Relaxed point defects in U2SbN2 (I4/mmm)

Each is one defect in a periodic cell, named by the atoms that it adds and removes. Nearby atoms may have rearranged, and its site needn't be the most stable one. Unless it was free, the lattice is the bulk crystal's, which may come from another functional.

One N vacancy (N23Sb12U24, net moment 39.1 μB), relaxed in r2SCAN:
59
Lattice="-7.8547 7.8547 0 9.7285 1.8737 -6.1951 4.1072 -27.3116 0" pbc="T T T"
Sb 5.977 -17.548 -6.183
Sb 5.955 -13.721 -6.183
Sb 5.928 -9.817 -6.185
Sb 9.751 -1.995 -6.185
U 8.052 -15.651 -4.344
U 3.88 -15.618 -4.344
U 3.985 -7.826 -4.25
U 3.84 3.869 -4.25
U 7.936 -19.535 -4.228
U 7.875 -11.77 -4.235
U 3.996 -11.734 -4.228
U 7.865 -7.857 -4.228
U 3.922 -3.932 -4.238
U 3.903 -0.025 -4.238
U -0.04 3.899 -4.228
U -0.05 7.812 -4.235
N 7.989 -25.39 -3.097
N 7.959 -21.496 -3.098
N 5.993 -19.554 -3.052
N 2.111 -19.49 -3.098
N 4.125 -17.476 -3.098
N 2.046 -15.607 -3.143
N 4.101 -13.769 -3.098
N 2.039 -11.707 -3.098
N 5.938 -11.715 -3.052
N 3.972 -9.773 -3.098
N -0.024 -9.645 -3.098
N 2.031 -7.807 -3.143
N 5.918 -7.828 -3.098
N -0.047 -5.939 -3.098
N 3.943 -5.879 -3.097
N 1.966 -3.925 -3.098
N 3.912 -1.979 -3.098
N 0.012 -1.948 -3.098
N 1.955 -0.022 -3.098
N -0.015 1.949 -3.098
N -1.985 3.919 -3.098
N 1.907 3.871 -3.098
N -0.042 5.846 -3.098
U 6.043 -25.388 -1.967
U 2.118 -21.445 -1.958
U 2.101 -17.543 -1.96
U 2.065 -13.664 -1.967
U 2.012 -9.75 -1.967
U 1.976 -5.871 -1.96
U 1.959 -1.969 -1.958
U -1.966 1.974 -1.967
U 6.012 -21.508 -1.945
U -1.872 -9.866 -1.851
U -1.905 -5.694 -1.851
U -1.935 -1.906 -1.945
Sb 0.172 -19.498 0
Sb 0.148 -15.597 -0.01
Sb 0.101 -11.714 0
Sb -3.802 -7.769 -0.012
Sb 0.024 -7.79 -0.012
Sb -3.879 -3.846 0
Sb -3.926 0.037 -0.01
Sb -3.949 3.939 0
